Relaxed point defects in CaScYO4 (Pnma)

Each is one defect in a periodic cell, named by the atoms that it adds and removes. Nearby atoms may have rearranged, and its site needn't be the most stable one. Unless it was free, the lattice is the bulk crystal's, which may come from another functional.

One O vacancy (Ca12O47Sc12Y12, charge +2), loosely relaxed in r2SCAN:
83
Lattice="0 -9.7757 0 9.369 -3.2586 0 0 -3.2586 11.5078" pbc="T T T"
O 5.987 -8.963 0.094
O 5.969 -2.44 0.104
O 8.694 -12.224 0.971
O 8.681 -8.962 0.995
O 8.663 -5.697 0.972
Sc 4.086 -5.699 1.209
Y 0.908 -0.815 1.245
Sc 4.086 -8.982 1.323
Y 0.893 -7.329 1.262
Y 0.897 -4.075 1.266
Sc 4.08 -2.434 1.305
Ca 7.099 -10.604 1.755
Ca 7.124 -7.334 1.802
Ca 7.129 -4.068 1.808
O 2.205 -8.955 2.12
O 2.213 -5.7 2.116
O 2.204 -2.45 2.141
O 4.797 -7.312 2.31
O 4.785 -4.083 2.317
O 4.789 -10.601 2.354
O 0.064 -10.588 3.392
O 0.079 -7.335 3.404
O 0.067 -4.068 3.399
O 6.903 -12.221 3.631
O 6.9 -8.961 3.625
O 6.897 -5.699 3.636
Ca 2.367 -10.62 4
Ca 2.383 -7.302 3.984
Ca 2.372 -4.079 4.056
Sc 8.79 -12.225 4.499
Y 5.616 -10.589 4.505
Sc 8.798 -8.96 4.489
Y 5.597 -7.329 4.489
Sc 8.788 -5.697 4.515
Y 5.577 -4.075 4.485
O 4.001 -8.961 4.636
O 4.023 -12.205 4.78
O 4.018 -5.712 4.788
O 1.36 -8.96 5.678
O 1.28 -5.709 5.658
O 1.287 -2.436 5.663
O 8.152 -13.831 5.908
O 8.123 -10.605 5.903
O 8.105 -7.328 5.893
O 5.274 -7.429 6.747
O 5.346 -4.072 6.718
O 5.282 -10.492 6.752
Y 3.587 -8.963 6.757
Y 3.765 -12.205 7.023
Y 3.763 -5.711 7.027
Sc 0.61 -4.072 7.05
Sc 0.592 -10.601 7.064
Sc 0.599 -7.317 7.061
Ca 7.037 -8.952 7.369
Ca 6.995 -12.217 7.473
Ca 6.984 -5.702 7.476
O 2.497 -4.071 7.927
O 2.53 -10.531 7.968
O 2.528 -7.388 7.963
O 9.313 -8.964 8.135
O 9.315 -5.704 8.134
O 9.335 -12.214 8.167
O 4.629 -12.219 9.139
O 4.629 -5.707 9.137
O 7.156 -13.853 9.349
O 7.111 -10.587 9.319
O 7.119 -7.332 9.315
Ca 2.117 -8.955 9.744
Ca 2.316 -12.21 9.811
Ca 2.29 -5.706 9.801
Y 8.463 -15.481 10.233
Sc 5.256 -13.853 10.191
Y 8.398 -8.959 10.236
Y 8.395 -12.221 10.274
Sc 5.343 -10.764 10.372
Sc 5.357 -7.151 10.372
O 0.635 -10.584 10.547
O 0.654 -4.083 10.535
O 0.622 -7.33 10.551
O 3.459 -10.564 11.301
O 3.458 -7.347 11.305
O 3.446 -13.844 11.397
O 5.89 -8.958 11.422

One O vacancy (Ca12O47Sc12Y12, charge +1, atomic moments summing to 0.4 μB), loosely relaxed in r2SCAN:
83
Lattice="0 -9.7757 0 9.369 -3.2586 0 0 -3.2586 11.5078" pbc="T T T"
O 5.931 -5.701 0.027
O 5.965 -8.937 0.085
O 5.95 -2.465 0.091
O 8.696 -12.219 0.972
O 8.691 -8.962 0.984
O 8.686 -5.7 0.975
Sc 4.094 -5.701 1.244
Sc 4.092 -8.967 1.296
Y 0.909 -7.33 1.264
Y 0.914 -4.075 1.265
Sc 4.089 -2.441 1.291
Y 0.914 -0.813 1.255
Ca 7.085 -10.598 1.735
Ca 7.1 -7.334 1.764
Ca 7.102 -4.073 1.763
O 2.209 -8.959 2.139
O 2.21 -5.702 2.134
O 2.206 -2.444 2.148
O 4.779 -7.321 2.339
O 4.776 -4.078 2.34
O 4.782 -10.594 2.351
O 0.072 -10.587 3.392
O 0.079 -7.334 3.399
O 0.069 -4.069 3.394
O 6.902 -12.22 3.615
O 6.897 -8.962 3.613
O 6.897 -5.697 3.617
Ca 2.376 -10.605 4.02
Ca 2.384 -7.318 4.011
Ca 2.374 -4.078 4.046
Sc 8.789 -12.223 4.491
Y 5.611 -10.593 4.491
Sc 8.792 -8.96 4.483
Y 5.607 -7.327 4.487
Sc 8.787 -5.698 4.496
Y 5.59 -4.073 4.484
O 4.012 -8.959 4.72
O 4.019 -12.213 4.78
O 4.018 -5.706 4.786
O 1.272 -5.703 5.647
O 1.276 -2.443 5.648
O 1.327 -8.961 5.668
O 8.132 -13.836 5.892
O 8.113 -10.601 5.886
O 8.102 -7.329 5.881
O 5.316 -10.544 6.729
O 5.311 -7.379 6.729
O 5.35 -4.072 6.719
Y 3.674 -8.962 6.891
Y 3.763 -12.215 7.02
Sc 0.589 -10.595 7.049
Sc 0.591 -7.325 7.047
Y 3.763 -5.704 7.023
Sc 0.597 -4.073 7.043
Ca 7.01 -8.955 7.416
Ca 6.99 -12.214 7.473
Ca 6.981 -5.704 7.473
O 2.502 -10.568 7.938
O 2.499 -7.353 7.935
O 2.487 -4.072 7.917
O 9.32 -12.217 8.147
O 9.304 -8.962 8.129
O 9.302 -5.703 8.126
O 4.62 -12.219 9.137
O 4.618 -5.704 9.138
O 7.136 -10.587 9.332
O 7.138 -7.33 9.333
O 7.159 -13.852 9.351
Ca 2.309 -12.214 9.801
Ca 2.21 -8.959 9.754
Ca 2.29 -5.704 9.794
Y 8.458 -15.479 10.24
Sc 5.261 -13.85 10.208
Y 8.419 -8.96 10.243
Y 8.418 -12.219 10.262
Sc 5.304 -10.67 10.298
Sc 5.306 -7.247 10.299
O 0.653 -10.584 10.543
O 0.644 -7.332 10.546
O 0.659 -4.078 10.539
O 3.432 -13.845 11.391
O 3.437 -10.589 11.358
O 3.431 -7.331 11.36

One Y vacancy (Ca12O48Sc12Y11, charge -3), loosely relaxed in r2SCAN:
83
Lattice="0 -9.7757 0 9.369 -3.2586 0 0 -3.2586 11.5078" pbc="T T T"
O 5.943 -8.98 0.178
O 5.961 -5.69 0.19
O 5.969 -2.438 0.154
O 8.74 -8.955 0.937
O 8.727 -5.707 0.942
O 8.723 -12.217 0.961
Y 0.975 -7.321 1.24
Y 0.971 -4.08 1.219
Sc 4.115 -8.961 1.342
Sc 4.098 -5.702 1.291
Sc 4.107 -2.445 1.308
Y 0.934 -0.817 1.263
Ca 7.1 -10.591 1.745
Ca 7.104 -7.327 1.741
Ca 7.082 -4.082 1.752
O 2.199 -8.965 2.163
O 2.215 -5.699 2.167
O 2.207 -2.441 2.165
O 4.795 -10.615 2.346
O 4.796 -7.303 2.34
O 4.75 -4.076 2.395
O 0.038 -10.592 3.335
O 0.054 -7.32 3.328
O 0.072 -4.074 3.329
O 6.854 -12.228 3.576
O 6.898 -8.953 3.58
O 6.877 -5.699 3.581
Ca 2.375 -10.552 4.109
Ca 2.361 -7.383 4.125
Ca 2.382 -4.078 4.056
Sc 8.756 -12.199 4.445
Sc 8.775 -5.72 4.45
Y 5.575 -10.563 4.524
Sc 8.762 -8.957 4.489
Y 5.559 -7.359 4.51
Y 5.608 -4.077 4.546
O 4.047 -8.963 4.604
O 4.002 -12.222 4.776
O 3.992 -5.703 4.776
O 1.162 -8.983 5.544
O 1.244 -5.714 5.605
O 1.25 -2.412 5.589
O 8.064 -13.855 5.84
O 8.143 -10.613 5.786
O 8.189 -7.287 5.786
O 5.506 -10.787 6.693
O 5.509 -7.155 6.68
O 5.345 -4.073 6.76
Y 3.796 -12.111 7.041
Sc 0.642 -10.596 6.981
Sc 0.577 -7.298 7.009
Y 3.797 -5.824 7.04
Sc 0.577 -4.085 7.033
Ca 7.036 -12.246 7.448
Ca 7.027 -5.68 7.428
Ca 6.467 -8.968 7.639
O 2.487 -4.078 7.872
O 2.377 -10.734 7.976
O 2.356 -7.171 7.976
O 9.346 -12.224 8.1
O 9.199 -8.942 8.074
O 9.263 -5.711 8.095
O 4.602 -12.219 9.204
O 4.721 -8.969 9.236
O 4.606 -5.703 9.198
O 7.174 -13.832 9.389
O 7.159 -10.623 9.424
Ca 2.413 -8.951 9.366
O 7.14 -7.318 9.411
Ca 2.296 -12.218 9.777
Ca 2.312 -5.688 9.786
Y 8.44 -15.477 10.244
Y 8.535 -12.221 10.219
Y 8.448 -8.96 10.195
Sc 5.273 -13.843 10.261
Sc 5.266 -10.608 10.311
Sc 5.265 -7.324 10.299
O 0.672 -10.622 10.529
O 0.677 -7.303 10.508
O 0.667 -4.07 10.523
O 3.418 -13.853 11.421
O 3.423 -10.623 11.442
O 3.424 -7.299 11.438

One Y vacancy (Ca12O48Sc12Y11, charge -2, atomic moments summing to 0.8 μB), loosely relaxed in r2SCAN:
83
Lattice="0 -9.7757 0 9.369 -3.2586 0 0 -3.2586 11.5078" pbc="T T T"
O 5.932 -8.978 0.187
O 5.943 -5.708 0.223
O 5.951 -2.426 0.183
O 8.741 -8.956 0.932
O 8.728 -5.709 0.936
O 8.722 -12.215 0.956
Y 0.972 -7.328 1.225
Y 0.973 -4.077 1.214
Y 0.931 -0.814 1.247
Sc 4.094 -8.965 1.314
Sc 4.091 -5.703 1.315
Sc 4.101 -2.441 1.328
Ca 7.1 -10.582 1.723
Ca 7.105 -7.338 1.72
Ca 7.084 -4.084 1.744
O 2.198 -8.967 2.185
O 2.205 -5.705 2.179
O 2.201 -2.436 2.176
O 4.761 -10.574 2.423
O 4.758 -7.347 2.417
O 4.745 -4.075 2.409
O 0.048 -10.6 3.326
O 0.047 -7.313 3.32
O 0.066 -4.076 3.327
O 6.87 -12.237 3.565
O 6.889 -8.953 3.583
O 6.884 -5.691 3.571
Ca 2.352 -10.609 4.078
Ca 2.331 -7.323 4.091
Ca 2.387 -4.076 4.051
Sc 8.781 -12.213 4.432
Sc 8.786 -5.712 4.444
Y 5.687 -10.616 4.542
Sc 8.767 -8.953 4.476
Y 5.67 -7.299 4.527
Y 5.602 -4.079 4.546
O 4.04 -8.962 4.591
O 4.025 -12.21 4.775
O 4.009 -5.714 4.778
O 1.204 -8.976 5.522
O 1.235 -5.707 5.592
O 1.25 -2.422 5.578
O 8.072 -13.851 5.829
O 8.122 -10.634 5.767
O 8.15 -7.281 5.773
O 5.486 -10.743 6.678
O 5.485 -7.19 6.667
O 5.35 -4.073 6.756
Y 3.792 -12.106 7.039
Sc 0.642 -10.597 6.986
Sc 0.58 -7.301 7.004
Y 3.786 -5.827 7.04
Sc 0.571 -4.085 7.026
Ca 7.017 -5.68 7.444
Ca 7.032 -12.24 7.455
Ca 6.487 -8.964 7.654
O 2.483 -4.076 7.863
O 2.376 -10.736 7.967
O 2.35 -7.169 7.965
O 9.335 -12.224 8.087
O 9.189 -8.943 8.061
O 9.256 -5.712 8.086
O 4.601 -12.22 9.205
O 4.605 -5.706 9.202
O 4.723 -8.962 9.252
O 7.173 -13.837 9.391
O 7.159 -10.619 9.424
Ca 2.413 -8.95 9.366
O 7.138 -7.316 9.426
Ca 2.29 -12.217 9.771
Ca 2.308 -5.689 9.783
Y 8.455 -15.478 10.24
Y 8.536 -12.222 10.211
Y 8.464 -8.959 10.19
Sc 5.275 -13.845 10.26
Sc 5.266 -10.602 10.31
Sc 5.258 -7.325 10.311
O 0.68 -10.614 10.519
O 0.686 -7.312 10.502
O 0.674 -4.071 10.516
O 3.417 -13.851 11.439
O 3.42 -10.623 11.462
O 3.421 -7.299 11.47

One Sc vacancy (Ca12O48Sc11Y12, charge -3), loosely relaxed in r2SCAN:
83
Lattice="0 -9.7757 0 9.369 -3.2586 0 0 -3.2586 11.5078" pbc="T T T"
O 5.988 -5.72 0.077
O 5.98 -2.43 0.08
O 8.649 -12.223 0.99
O 8.704 -8.957 1.036
O 8.662 -5.708 0.999
Sc 4.07 -5.765 1.234
Sc 4.08 -2.379 1.239
Y 0.897 -7.348 1.293
Y 0.864 -4.076 1.289
Y 0.923 -0.796 1.284
Ca 6.921 -7.385 1.646
Ca 6.955 -10.567 1.667
Ca 7.043 -4.085 1.727
O 2.182 -5.691 2.145
O 2.183 -2.453 2.146
O 2.024 -8.963 2.22
O 4.757 -4.073 2.316
O 4.814 -10.803 2.459
O 4.799 -7.124 2.451
O 0.083 -10.627 3.422
O 0.083 -7.304 3.439
O 0.1 -4.064 3.446
O 6.898 -8.96 3.612
O 6.939 -12.259 3.669
O 6.92 -5.662 3.677
Ca 2.482 -10.562 3.92
Ca 2.48 -7.369 3.912
Ca 2.37 -4.073 4.04
Y 5.549 -4.065 4.445
Sc 8.836 -12.231 4.476
Y 5.621 -10.609 4.465
Sc 8.792 -8.959 4.503
Y 5.615 -7.318 4.455
Sc 8.793 -5.694 4.525
O 3.981 -12.234 4.813
O 4.041 -8.966 4.779
O 3.985 -5.678 4.803
O 1.298 -8.958 5.66
O 1.259 -5.688 5.668
O 1.278 -2.461 5.689
O 8.158 -13.84 5.921
O 8.117 -10.589 5.897
O 8.107 -7.342 5.906
O 5.338 -10.609 6.718
O 5.337 -7.328 6.698
O 5.351 -4.059 6.699
Y 3.731 -12.218 7.036
Y 3.756 -8.964 6.997
Sc 0.592 -7.332 7.036
Y 3.76 -5.7 7.011
Sc 0.596 -10.592 7.065
Sc 0.586 -4.073 7.067
Ca 7.003 -12.219 7.447
Ca 6.951 -8.961 7.505
Ca 6.952 -5.692 7.492
O 2.488 -10.577 7.929
O 2.486 -7.331 7.908
O 2.483 -4.088 7.926
O 9.308 -12.211 8.14
O 9.31 -8.968 8.145
O 9.276 -5.707 8.123
O 4.697 -8.946 9.057
O 4.694 -5.711 9.069
O 4.588 -12.224 9.151
O 7.168 -13.872 9.281
O 7.172 -10.563 9.284
O 7.178 -7.334 9.338
Ca 2.274 -8.947 9.788
Ca 2.308 -5.712 9.796
Ca 2.408 -12.213 9.997
Y 8.438 -15.47 10.25
Sc 5.258 -10.6 10.247
Sc 5.255 -7.331 10.202
Sc 5.265 -13.831 10.265
Y 8.357 -12.223 10.293
Y 8.424 -8.964 10.265
O 0.62 -10.6 10.566
O 0.618 -7.331 10.569
O 0.633 -4.063 10.559
O 3.399 -14.053 11.219
O 3.401 -10.379 11.204
O 3.428 -7.332 11.286
O 6.246 -12.219 11.4

One Sc vacancy (Ca12O48Sc11Y12, charge -2, atomic moments summing to 0.8 μB), loosely relaxed in r2SCAN:
83
Lattice="0 -9.7757 0 9.369 -3.2586 0 0 -3.2586 11.5078" pbc="T T T"
O 5.972 -5.718 0.09
O 5.966 -2.433 0.096
O 8.663 -12.221 0.981
O 8.72 -8.968 1.035
O 8.674 -5.701 0.99
Sc 4.042 -5.728 1.187
Sc 4.049 -2.422 1.191
Y 0.924 -7.357 1.287
Y 0.865 -4.074 1.289
Y 0.937 -0.789 1.283
Ca 6.997 -10.575 1.675
Ca 6.961 -7.376 1.655
Ca 7.05 -4.084 1.711
O 2.192 -5.685 2.146
O 2.191 -2.458 2.147
O 2.06 -8.964 2.235
O 4.752 -4.072 2.325
O 4.792 -10.803 2.478
O 4.783 -7.124 2.47
O 0.077 -10.624 3.408
O 0.084 -7.307 3.425
O 0.096 -4.065 3.435
O 6.916 -12.238 3.634
O 6.885 -8.961 3.595
O 6.9 -5.681 3.635
Ca 2.473 -10.561 3.939
Ca 2.476 -7.369 3.931
Ca 2.373 -4.073 4.041
Sc 8.831 -12.23 4.457
Y 5.662 -10.594 4.54
Sc 8.793 -8.96 4.486
Y 5.654 -7.33 4.528
Sc 8.787 -5.694 4.507
Y 5.567 -4.068 4.457
O 4.008 -12.216 4.804
O 4.069 -8.966 4.789
O 4.011 -5.693 4.799
O 1.289 -8.958 5.655
O 1.255 -5.688 5.653
O 1.272 -2.463 5.666
O 8.143 -13.838 5.895
O 8.095 -10.593 5.876
O 8.085 -7.339 5.881
O 5.342 -10.608 6.746
O 5.339 -7.328 6.731
O 5.348 -4.059 6.703
Y 3.734 -12.218 7.038
Y 3.748 -8.966 7.004
Sc 0.586 -7.332 7.029
Y 3.756 -5.697 7.013
Sc 0.591 -10.593 7.053
Sc 0.583 -4.073 7.054
Ca 7.002 -12.224 7.459
Ca 6.952 -8.961 7.517
Ca 6.955 -5.686 7.494
O 2.481 -10.583 7.925
O 2.479 -7.33 7.906
O 2.477 -4.082 7.918
O 9.3 -12.213 8.131
O 9.302 -8.966 8.133
O 9.269 -5.708 8.109
O 4.681 -8.95 9.072
O 4.675 -5.706 9.083
O 4.58 -12.224 9.16
O 7.162 -13.873 9.293
O 7.166 -10.562 9.296
O 7.177 -7.334 9.344
Ca 2.256 -8.954 9.776
Ca 2.293 -5.705 9.778
Ca 2.397 -12.213 9.984
Y 8.452 -15.47 10.245
Sc 5.266 -7.33 10.189
Sc 5.272 -13.825 10.274
Y 8.358 -12.221 10.299
Sc 5.263 -10.605 10.256
Y 8.435 -8.967 10.263
O 0.627 -10.597 10.557
O 0.629 -7.333 10.565
O 0.642 -4.065 10.551
O 3.393 -14.057 11.25
O 3.392 -10.375 11.233
O 3.428 -7.329 11.313
O 6.239 -12.221 11.421

One interstitial O atom (Ca12O49Sc12Y12, charge -2), loosely relaxed in r2SCAN:
85
Lattice="0 -9.7757 0 9.369 -3.2586 0 0 -3.2586 11.5078" pbc="T T T"
O 5.948 -8.958 0.06
O 6.053 -5.675 0.088
O 6.038 -2.474 0.09
O 2.065 -8.953 0.318
O 8.662 -12.215 1.009
O 8.664 -8.944 0.98
O 8.701 -5.725 0.992
Sc 4.111 -5.689 1.246
Sc 3.865 -8.963 1.25
Y 0.94 -7.385 1.264
Y 0.887 -4.075 1.272
Sc 4.121 -2.455 1.256
Y 0.961 -0.761 1.265
Ca 7.042 -10.574 1.695
Ca 7.012 -7.353 1.678
Ca 7.104 -4.087 1.726
O 2.214 -5.691 2.14
O 2.217 -2.462 2.148
O 4.739 -10.571 2.332
O 4.725 -7.349 2.325
O 4.806 -4.077 2.368
O 2.209 -8.969 2.632
O 0.021 -10.615 3.399
O 0.037 -7.305 3.403
O 0.083 -4.077 3.415
O 6.88 -12.21 3.616
O 6.87 -8.954 3.606
O 6.878 -5.724 3.61
Ca 2.39 -4.08 4.012
Ca 2.348 -10.609 4.11
Ca 2.348 -7.324 4.104
Sc 8.788 -12.214 4.455
Y 5.57 -10.587 4.465
Sc 8.762 -8.96 4.486
Y 5.561 -7.337 4.456
Sc 8.768 -5.713 4.489
Y 5.618 -4.076 4.49
O 4.015 -12.238 4.782
O 4.036 -8.965 4.835
O 4.013 -5.683 4.778
O 1.248 -5.701 5.645
O 1.229 -8.962 5.659
O 1.247 -2.45 5.651
O 8.085 -13.856 5.879
O 8.092 -10.585 5.872
O 8.104 -7.332 5.888
O 5.342 -10.617 6.709
O 5.356 -7.314 6.688
O 5.34 -4.066 6.719
Y 3.751 -12.225 7.014
Sc 0.562 -10.577 7.044
Y 3.779 -8.956 7.031
Sc 0.565 -7.333 7.04
Y 3.763 -5.704 7.009
Sc 0.566 -4.087 7.041
Ca 6.98 -12.214 7.455
Ca 6.968 -8.958 7.48
Ca 6.964 -5.701 7.499
O 2.474 -10.569 7.877
O 2.476 -7.331 7.901
O 2.473 -4.097 7.884
O 9.26 -12.208 8.098
O 9.266 -8.976 8.101
O 9.317 -5.703 8.134
O 4.579 -12.224 9.131
O 4.696 -8.932 9.071
O 4.682 -5.728 9.069
O 7.175 -13.859 9.319
O 7.164 -10.591 9.289
O 7.186 -7.319 9.316
Ca 2.193 -12.215 9.71
Ca 2.323 -8.944 9.821
Ca 2.321 -5.71 9.816
Sc 5.277 -13.856 10.214
Sc 5.278 -10.589 10.206
Sc 5.314 -7.325 10.219
Y 8.451 -15.473 10.275
Y 8.417 -12.212 10.253
Y 8.418 -8.972 10.27
O 0.589 -10.491 10.472
O 0.667 -7.336 10.54
O 0.587 -4.167 10.477
O 3.564 -14.134 11.302
O 3.57 -10.3 11.289
O 3.469 -7.332 11.355

One interstitial O atom (Ca12O49Sc12Y12, charge -1, atomic moments summing to 0.9 μB), loosely relaxed in r2SCAN:
85
Lattice="0 -9.7757 0 9.369 -3.2586 0 0 -3.2586 11.5078" pbc="T T T"
O 5.92 -8.961 0.089
O 6.027 -5.675 0.083
O 6.017 -2.474 0.08
O 2.084 -8.957 0.533
O 8.643 -12.215 1.015
O 8.655 -8.94 0.964
O 8.686 -5.73 0.984
Sc 4.043 -8.965 1.222
Sc 4.1 -5.696 1.227
Sc 4.102 -2.453 1.23
Y 0.863 -7.331 1.296
Y 0.9 -4.075 1.26
Y 0.872 -0.814 1.299
Ca 7.027 -10.585 1.699
Ca 7.036 -7.34 1.69
Ca 7.052 -4.082 1.709
O 2.202 -5.701 2.133
O 2.204 -2.451 2.137
O 4.748 -10.578 2.319
O 4.745 -7.346 2.311
O 4.778 -4.074 2.349
O 2.219 -8.964 2.539
O 0.034 -10.608 3.42
O 0.038 -7.311 3.418
O 0.072 -4.076 3.403
O 6.871 -12.212 3.617
O 6.869 -8.959 3.607
O 6.872 -5.716 3.609
Ca 2.38 -4.076 4.014
Ca 2.339 -10.634 4.118
Ca 2.338 -7.295 4.112
Sc 8.766 -12.216 4.486
Y 5.567 -10.589 4.47
Sc 8.753 -8.951 4.498
Y 5.561 -7.338 4.454
Sc 8.757 -5.718 4.499
Y 5.596 -4.073 4.481
O 3.999 -12.23 4.775
O 4.001 -8.965 4.791
O 4 -5.69 4.764
O 1.242 -8.963 5.644
O 1.253 -5.7 5.641
O 1.25 -2.448 5.648
O 8.092 -13.854 5.887
O 8.096 -10.589 5.882
O 8.109 -7.33 5.889
O 5.338 -10.607 6.702
O 5.345 -7.324 6.676
O 5.339 -4.067 6.709
Y 3.75 -12.224 7.02
Y 3.766 -8.961 7.009
Sc 0.575 -7.329 7.043
Y 3.76 -5.7 7
Sc 0.573 -10.589 7.051
Sc 0.578 -4.079 7.051
Ca 6.981 -12.215 7.453
Ca 6.964 -8.957 7.472
Ca 6.965 -5.703 7.484
O 2.478 -10.58 7.902
O 2.482 -7.331 7.897
O 2.478 -4.086 7.91
O 9.285 -12.213 8.102
O 9.281 -8.969 8.109
O 9.312 -5.704 8.136
O 4.602 -12.222 9.124
O 4.694 -8.934 9.06
O 4.687 -5.729 9.059
O 7.191 -13.851 9.321
O 7.184 -10.594 9.302
O 7.187 -7.326 9.312
Ca 2.247 -12.215 9.796
Ca 2.334 -8.948 9.806
Ca 2.323 -5.706 9.803
Sc 5.288 -13.867 10.185
Y 8.453 -12.215 10.226
Sc 5.291 -10.576 10.183
Sc 5.313 -7.329 10.204
Y 8.439 -15.482 10.269
Y 8.432 -8.962 10.253
O 0.623 -10.537 10.511
O 0.673 -7.332 10.538
O 0.617 -4.129 10.519
O 3.564 -14.082 11.271
O 3.567 -10.354 11.264
O 3.459 -7.332 11.347

One interstitial Ca atom (Ca13O48Sc12Y12, charge +2), loosely relaxed in r2SCAN:
85
Lattice="0 -9.7757 0 9.369 -3.2586 0 0 -3.2586 11.5078" pbc="T T T"
O 5.929 -2.437 0.054
O 8.652 -12.203 0.99
Sc 4.162 -8.992 1.026
O 8.698 -8.954 1.009
O 8.738 -5.732 0.954
Sc 4.208 -5.657 1.062
Y 0.963 -4.079 1.131
Sc 4.104 -2.458 1.196
Y 0.926 -0.811 1.23
Y 0.809 -7.34 1.33
Ca 6.987 -10.62 1.638
Ca 7.122 -4.072 1.732
Ca 7.154 -7.33 1.763
O 2.279 -8.954 1.938
O 2.285 -5.706 1.917
O 2.207 -2.455 2.046
O 4.753 -10.566 2.237
O 4.867 -7.342 2.197
O 4.802 -4.083 2.264
O 0.009 -10.586 3.307
Ca 3.035 -7.322 3.329
O 0.052 -4.062 3.275
O 6.883 -12.165 3.644
O 6.917 -9.011 3.639
O 0.335 -7.34 3.593
O 6.888 -5.699 3.57
Ca 2.365 -4.046 3.947
Ca 2.314 -10.631 3.985
Y 5.472 -10.572 4.356
Sc 8.79 -5.692 4.431
Y 5.581 -4.076 4.429
Sc 8.769 -12.304 4.523
Sc 8.827 -8.88 4.458
Y 5.783 -7.329 4.605
O 3.98 -12.226 4.704
O 4.01 -5.779 4.748
O 3.964 -8.865 4.769
O 1.236 -9.417 5.543
Ca 1.658 -7.353 5.479
O 1.259 -5.263 5.529
O 1.241 -2.45 5.596
O 8.058 -13.878 5.83
O 7.999 -7.317 5.772
O 8.536 -10.602 6.125
O 5.409 -10.578 6.607
O 5.33 -4.08 6.655
O 5.353 -7.32 6.764
Y 3.753 -12.221 6.944
Sc 0.609 -10.659 7.02
Y 3.842 -9.004 7.04
Y 3.809 -5.656 7.008
Sc 0.63 -4.009 7.01
Ca 6.965 -12.276 7.427
Ca 7.026 -8.905 7.429
Ca 7.028 -5.687 7.45
O 2.313 -7.345 7.694
O 2.519 -10.608 7.924
Sc 0.241 -7.35 7.938
O 2.503 -4.043 7.917
O 9.296 -5.714 8.129
O 9.241 -8.709 8.244
O 9.228 -12.494 8.268
O 4.714 -12.216 9.004
O 4.647 -8.948 9.084
O 4.558 -5.716 9.083
O 7.302 -10.59 9.187
O 7.145 -13.908 9.304
O 7.14 -7.278 9.316
Ca 2.308 -12.206 9.752
Ca 2.315 -9.062 9.816
Ca 2.288 -5.61 9.784
Sc 5.283 -13.873 10.113
Sc 5.344 -10.602 10.078
Y 8.477 -15.477 10.217
Sc 5.292 -7.288 10.152
Y 8.326 -12.296 10.322
Y 8.323 -8.89 10.316
O 0.604 -7.345 10.288
O 0.678 -10.596 10.617
O 0.652 -4.063 10.564
O 3.583 -10.601 11.21
O 3.454 -13.834 11.263
O 3.408 -7.33 11.303
O 6.057 -12.254 11.473
O 6.067 -8.933 11.489

One interstitial Y atom (Ca12O48Sc12Y13, charge +3), loosely relaxed in r2SCAN:
85
Lattice="0 -9.7757 0 9.369 -3.2586 0 0 -3.2586 11.5078" pbc="T T T"
O 3.402 -10.567 0.01
O 3.33 -4.081 0.023
O 3.184 -7.324 0.062
O 5.944 -2.454 0.13
O 6.123 -9.221 0.208
O 6.057 -5.44 0.213
O 8.732 -12.217 0.993
O 8.803 -8.95 0.998
O 8.756 -5.72 0.992
Y 0.982 -7.329 1.237
Y 1.01 -4.062 1.196
Sc 4.077 -2.44 1.306
Y 0.904 -0.827 1.286
Sc 3.998 -9.11 1.5
Sc 4.008 -5.556 1.465
Ca 7.158 -10.611 1.771
Ca 7.095 -4.057 1.78
Ca 7.415 -7.335 2.031
O 4.988 -7.329 2.076
O 2.208 -2.438 2.202
O 2.176 -8.982 2.28
O 2.196 -5.685 2.292
O 4.788 -10.655 2.434
O 4.759 -4.022 2.447
O 0.085 -10.607 3.445
O 0.058 -7.337 3.411
O 0.037 -4.056 3.401
O 6.927 -12.242 3.679
O 6.913 -8.952 3.688
O 6.922 -5.695 3.695
Ca 2.382 -10.632 4.02
Ca 2.353 -4.073 4.042
Ca 2.282 -7.296 4.091
Y 5.549 -7.318 4.442
Sc 8.817 -12.228 4.479
Y 5.64 -10.602 4.466
Sc 8.823 -8.972 4.506
Y 5.598 -4.077 4.519
O 4.006 -8.937 4.627
Sc 8.803 -5.694 4.553
O 4.021 -12.216 4.747
O 4.001 -5.715 4.775
O 1.372 -8.943 5.718
O 1.242 -5.709 5.67
O 1.376 -2.464 5.734
O 8.101 -10.609 5.919
O 8.154 -7.297 5.932
O 8.199 -13.864 5.952
O 5.269 -10.562 6.672
O 5.305 -7.391 6.674
O 5.32 -4.027 6.74
Y 3.531 -12.338 6.835
Y 3.515 -8.848 6.769
Sc 0.623 -10.607 7.117
Sc 0.562 -7.306 7.087
Y 3.816 -5.715 7.071
Sc 0.592 -4.094 7.09
Ca 7.146 -12.362 7.344
Ca 7.104 -8.804 7.313
Ca 6.996 -5.701 7.507
O 2.65 -10.58 7.921
O 2.461 -7.306 7.917
O 2.472 -4.121 7.945
O 9.315 -12.231 8.158
O 9.257 -8.962 8.158
O 9.346 -5.701 8.169
Sc 5.099 -10.574 8.574
O 4.584 -5.708 9.19
O 7.14 -13.86 9.314
O 4.506 -12.232 9.331
O 4.495 -8.923 9.313
O 7.132 -7.321 9.309
O 6.967 -10.588 9.371
Ca 2.256 -12.241 9.849
Ca 2.239 -8.941 9.808
Ca 2.264 -5.701 9.798
Y 8.432 -15.477 10.274
Sc 5.303 -13.906 10.305
Y 8.414 -12.25 10.292
Y 8.414 -8.937 10.274
Sc 5.304 -7.278 10.294
O 0.611 -10.588 10.52
O 0.609 -7.322 10.499
O 0.636 -4.09 10.556
Y 5.317 -10.605 11.163
